Relaxed structures from a DFT study of CH3NC(CH3)NCH2O adsorbed on Cu(111)

They can include metastable forms and reference structures, such as a clean host or a free molecule. Learned potentials proposed many of the starting structures, and made any amorphous part.

A slab (C4Cu64H8N2O), relaxed in rev-vdW-DF2 with the first 32 atoms held:
79
Lattice="10.2041 0 0 -5.102 8.837 0 0 0 25" pbc="T T F"
Cu 1.276 0.736 6
Cu 3.826 0.736 6
Cu 6.378 0.736 6
Cu 8.929 0.736 6
Cu 0 2.946 6
Cu 2.551 2.946 6
Cu 5.102 2.946 6
Cu 7.653 2.946 6
Cu -1.276 5.155 6
Cu 1.275 5.155 6
Cu 3.826 5.155 6
Cu 6.378 5.155 6
Cu -2.551 7.364 6
Cu 0 7.364 6
Cu 2.551 7.364 6
Cu 5.102 7.364 6
Cu 0 0 8.083
Cu 2.551 0 8.083
Cu 5.102 0 8.083
Cu 7.653 0 8.083
Cu -1.276 2.209 8.083
Cu 1.275 2.209 8.083
Cu 3.826 2.209 8.083
Cu 6.378 2.209 8.083
Cu -2.551 4.418 8.083
Cu 0 4.418 8.083
Cu 2.551 4.418 8.083
Cu 5.102 4.418 8.083
Cu -3.827 6.628 8.083
Cu -1.276 6.628 8.083
Cu 1.276 6.628 8.083
Cu 3.826 6.628 8.083
Cu 7.63 1.491 10.129
Cu 6.35 3.701 10.126
Cu -0.023 5.895 10.135
Cu 2.528 5.902 10.143
Cu 5.072 5.909 10.141
Cu 1.251 8.116 10.141
Cu 3.807 8.121 10.141
Cu -0.013 1.496 10.185
Cu 2.525 1.47 10.171
Cu 5.06 1.483 10.164
Cu -1.283 3.677 10.163
Cu 1.234 3.672 10.179
Cu 3.79 3.691 10.152
Cu -2.593 5.932 10.16
Cu -3.847 8.136 10.182
Cu -1.304 8.109 10.163
Cu -1.315 5.186 12.147
Cu 6.379 0.75 12.189
Cu 8.859 0.74 12.184
Cu 3.887 0.764 12.234
Cu 2.554 2.959 12.204
Cu 5.083 2.977 12.202
Cu 7.586 2.963 12.173
Cu 1.268 5.165 12.195
Cu 3.797 5.163 12.217
Cu 6.332 5.165 12.196
Cu 0.042 7.337 12.174
Cu 2.538 7.367 12.214
Cu 5.047 7.362 12.192
Cu 1.195 0.767 12.252
Cu -0.068 2.995 12.348
Cu -2.599 7.335 12.273
O -1.817 8.436 13.746
N 1.522 1.101 14.149
N -0.007 2.823 14.308
H -1.384 4.388 14.504
C 2.515 0.209 14.746
C 0.806 1.947 14.897
C -0.8 3.714 15.148
H -3.089 8.254 15.341
H 3.198 0.776 15.41
H -1.52 3.163 15.781
H -0.173 4.346 15.801
C 0.911 1.929 16.404
H 1.506 1.09 16.774
H 1.365 2.865 16.767
H -0.09 1.864 16.853

A slab (C4Cu64H8N2O), relaxed in rev-vdW-DF2 with the first 32 atoms held:
79
Lattice="10.2041 0 0 -5.102 8.837 0 0 0 25" pbc="T T F"
Cu 1.276 0.736 6
Cu 3.826 0.736 6
Cu 6.378 0.736 6
Cu 8.929 0.736 6
Cu 0 2.946 6
Cu 2.551 2.946 6
Cu 5.102 2.946 6
Cu 7.653 2.946 6
Cu -1.276 5.155 6
Cu 1.275 5.155 6
Cu 3.826 5.155 6
Cu 6.378 5.155 6
Cu -2.551 7.364 6
Cu 0 7.364 6
Cu 2.551 7.364 6
Cu 5.102 7.364 6
Cu 0 0 8.083
Cu 2.551 0 8.083
Cu 5.102 0 8.083
Cu 7.653 0 8.083
Cu -1.276 2.209 8.083
Cu 1.275 2.209 8.083
Cu 3.826 2.209 8.083
Cu 6.378 2.209 8.083
Cu -2.551 4.418 8.083
Cu 0 4.418 8.083
Cu 2.551 4.418 8.083
Cu 5.102 4.418 8.083
Cu -3.827 6.628 8.083
Cu -1.276 6.628 8.083
Cu 1.276 6.628 8.083
Cu 3.826 6.628 8.083
Cu 5.077 1.473 10.106
Cu -1.298 3.702 10.138
Cu 1.255 3.701 10.14
Cu 3.807 3.716 10.146
Cu 6.346 3.718 10.147
Cu -0.023 5.905 10.148
Cu -1.302 8.102 10.138
Cu 1.256 8.101 10.138
Cu -0.024 1.491 10.17
Cu 2.509 1.477 10.166
Cu 7.645 1.477 10.161
Cu -2.611 5.897 10.187
Cu 2.563 5.896 10.188
Cu 5.075 5.914 10.185
Cu -3.859 8.126 10.159
Cu 3.813 8.126 10.158
Cu 5.071 2.879 12.109
Cu 3.805 0.737 12.191
Cu 6.339 0.738 12.189
Cu 2.53 2.991 12.172
Cu 7.617 2.99 12.171
Cu -0.026 3.063 12.182
Cu -1.317 5.194 12.22
Cu 1.26 5.196 12.22
Cu -2.555 7.392 12.187
Cu -0.028 7.381 12.217
Cu 2.501 7.387 12.189
Cu 5.076 7.408 12.178
Cu 1.295 0.822 12.261
Cu 8.844 0.812 12.26
Cu 3.818 5.139 12.344
Cu 6.332 5.148 12.343
O -0.036 0.919 13.769
N 5.091 5.143 14.103
N 5.082 7.444 14.122
H 5.082 3.038 14.249
C 5.084 6.315 14.796
C 5.064 8.762 14.752
C 5.096 3.92 14.913
H 9.255 0.038 15.377
H 0.858 0.051 15.396
H 6.004 3.832 15.535
H 4.204 3.84 15.557
C 5.071 6.299 16.302
H 5.932 5.735 16.69
H 4.164 5.794 16.671
H 5.099 7.307 16.724

A slab (C4Cu64H8N2O), relaxed in rev-vdW-DF2 with the first 32 atoms held:
79
Lattice="10.2041 0 0 -5.102 8.837 0 0 0 25" pbc="T T F"
Cu 1.276 0.736 6
Cu 3.826 0.736 6
Cu 6.378 0.736 6
Cu 8.929 0.736 6
Cu 0 2.946 6
Cu 2.551 2.946 6
Cu 5.102 2.946 6
Cu 7.653 2.946 6
Cu -1.276 5.155 6
Cu 1.275 5.155 6
Cu 3.826 5.155 6
Cu 6.378 5.155 6
Cu -2.551 7.364 6
Cu 0 7.364 6
Cu 2.551 7.364 6
Cu 5.102 7.364 6
Cu 0 0 8.083
Cu 2.551 0 8.083
Cu 5.102 0 8.083
Cu 7.653 0 8.083
Cu -1.276 2.209 8.083
Cu 1.275 2.209 8.083
Cu 3.826 2.209 8.083
Cu 6.378 2.209 8.083
Cu -2.551 4.418 8.083
Cu 0 4.418 8.083
Cu 2.551 4.418 8.083
Cu 5.102 4.418 8.083
Cu -3.827 6.628 8.083
Cu -1.276 6.628 8.083
Cu 1.276 6.628 8.083
Cu 3.826 6.628 8.083
Cu -0.028 1.483 10.134
Cu 5.077 1.498 10.146
Cu 7.624 1.481 10.135
Cu -1.303 3.695 10.133
Cu -2.586 5.904 10.148
Cu -0.021 5.906 10.134
Cu -1.304 8.119 10.135
Cu 1.253 8.115 10.137
Cu 2.526 1.512 10.174
Cu 1.269 3.682 10.177
Cu 3.785 3.695 10.187
Cu 6.346 3.715 10.165
Cu 2.545 5.888 10.167
Cu 5.066 5.894 10.183
Cu -3.859 8.092 10.152
Cu 3.82 8.096 10.174
Cu 1.217 0.73 12.149
Cu 3.812 0.744 12.194
Cu 6.348 0.749 12.211
Cu 8.878 0.75 12.204
Cu -0.068 2.945 12.182
Cu 5.091 2.936 12.201
Cu 7.632 2.941 12.199
Cu 6.403 5.136 12.228
Cu -1.285 5.162 12.183
Cu 1.202 5.179 12.19
Cu -2.523 7.414 12.181
Cu -0.026 7.382 12.205
Cu 2.487 7.389 12.198
Cu 3.74 5.143 12.255
Cu 5.031 7.406 12.277
Cu 2.479 2.922 12.351
O 5.854 6.321 13.744
N 4.097 4.815 14.153
N 2.585 3.079 14.313
H 1.239 1.487 14.504
C 5.088 5.712 14.75
C 3.402 3.952 14.9
C 1.825 2.158 15.15
H 4.585 6.504 15.344
H 5.774 5.146 15.412
H 2.478 1.523 15.776
H 1.108 2.681 15.809
C 3.542 3.946 16.405
H 4.077 3.04 16.733
H 4.083 4.82 16.778
H 2.553 3.926 16.882

A slab (C4Cu64H8N2O), relaxed in rev-vdW-DF2 with the first 32 atoms held:
79
Lattice="10.2041 0 0 -5.102 8.837 0 0 0 25" pbc="T T F"
Cu 1.276 0.736 6
Cu 3.826 0.736 6
Cu 6.378 0.736 6
Cu 8.929 0.736 6
Cu 0 2.946 6
Cu 2.551 2.946 6
Cu 5.102 2.946 6
Cu 7.653 2.946 6
Cu -1.276 5.155 6
Cu 1.275 5.155 6
Cu 3.826 5.155 6
Cu 6.378 5.155 6
Cu -2.551 7.364 6
Cu 0 7.364 6
Cu 2.551 7.364 6
Cu 5.102 7.364 6
Cu 0 0 8.083
Cu 2.551 0 8.083
Cu 5.102 0 8.083
Cu 7.653 0 8.083
Cu -1.276 2.209 8.083
Cu 1.275 2.209 8.083
Cu 3.826 2.209 8.083
Cu 6.378 2.209 8.083
Cu -2.551 4.418 8.083
Cu 0 4.418 8.083
Cu 2.551 4.418 8.083
Cu 5.102 4.418 8.083
Cu -3.827 6.628 8.083
Cu -1.276 6.628 8.083
Cu 1.276 6.628 8.083
Cu 3.826 6.628 8.083
Cu -0.027 1.491 10.133
Cu 2.527 1.492 10.134
Cu 7.622 1.498 10.15
Cu 1.252 3.704 10.135
Cu -0.036 5.901 10.146
Cu 2.526 5.904 10.137
Cu 1.243 8.117 10.136
Cu 3.801 8.112 10.134
Cu 5.09 1.504 10.151
Cu -1.323 3.693 10.166
Cu 3.825 3.69 10.173
Cu 6.355 3.711 10.182
Cu -2.584 5.921 10.187
Cu 5.099 5.899 10.165
Cu -3.832 8.107 10.175
Cu -1.325 8.102 10.176
Cu 6.346 0.688 12.182
Cu 8.914 0.744 12.183
Cu 1.238 0.799 12.178
Cu 3.8 0.788 12.151
Cu 7.679 2.937 12.234
Cu -0.011 2.969 12.199
Cu 2.511 2.983 12.202
Cu -1.275 5.173 12.201
Cu 1.247 5.176 12.211
Cu 3.771 5.198 12.197
Cu 6.343 5.232 12.25
Cu -0.019 7.375 12.197
Cu 2.52 7.378 12.205
Cu 5.041 7.417 12.189
Cu 5.026 2.983 12.273
Cu -2.573 7.439 12.356
O 6.372 2.819 13.746
N 6.762 5.099 14.157
N -2.733 7.289 14.315
H 3.008 0.436 14.511
C 6.491 3.79 14.752
C -3.083 6.146 14.904
C -2.379 8.428 15.155
H 5.546 3.818 15.334
H 7.32 3.493 15.425
H -1.518 8.213 15.813
H -3.224 8.767 15.783
C -3.065 6.051 16.412
H 6.715 5.113 16.778
H -2.034 6.139 16.789
H -3.639 6.88 16.85
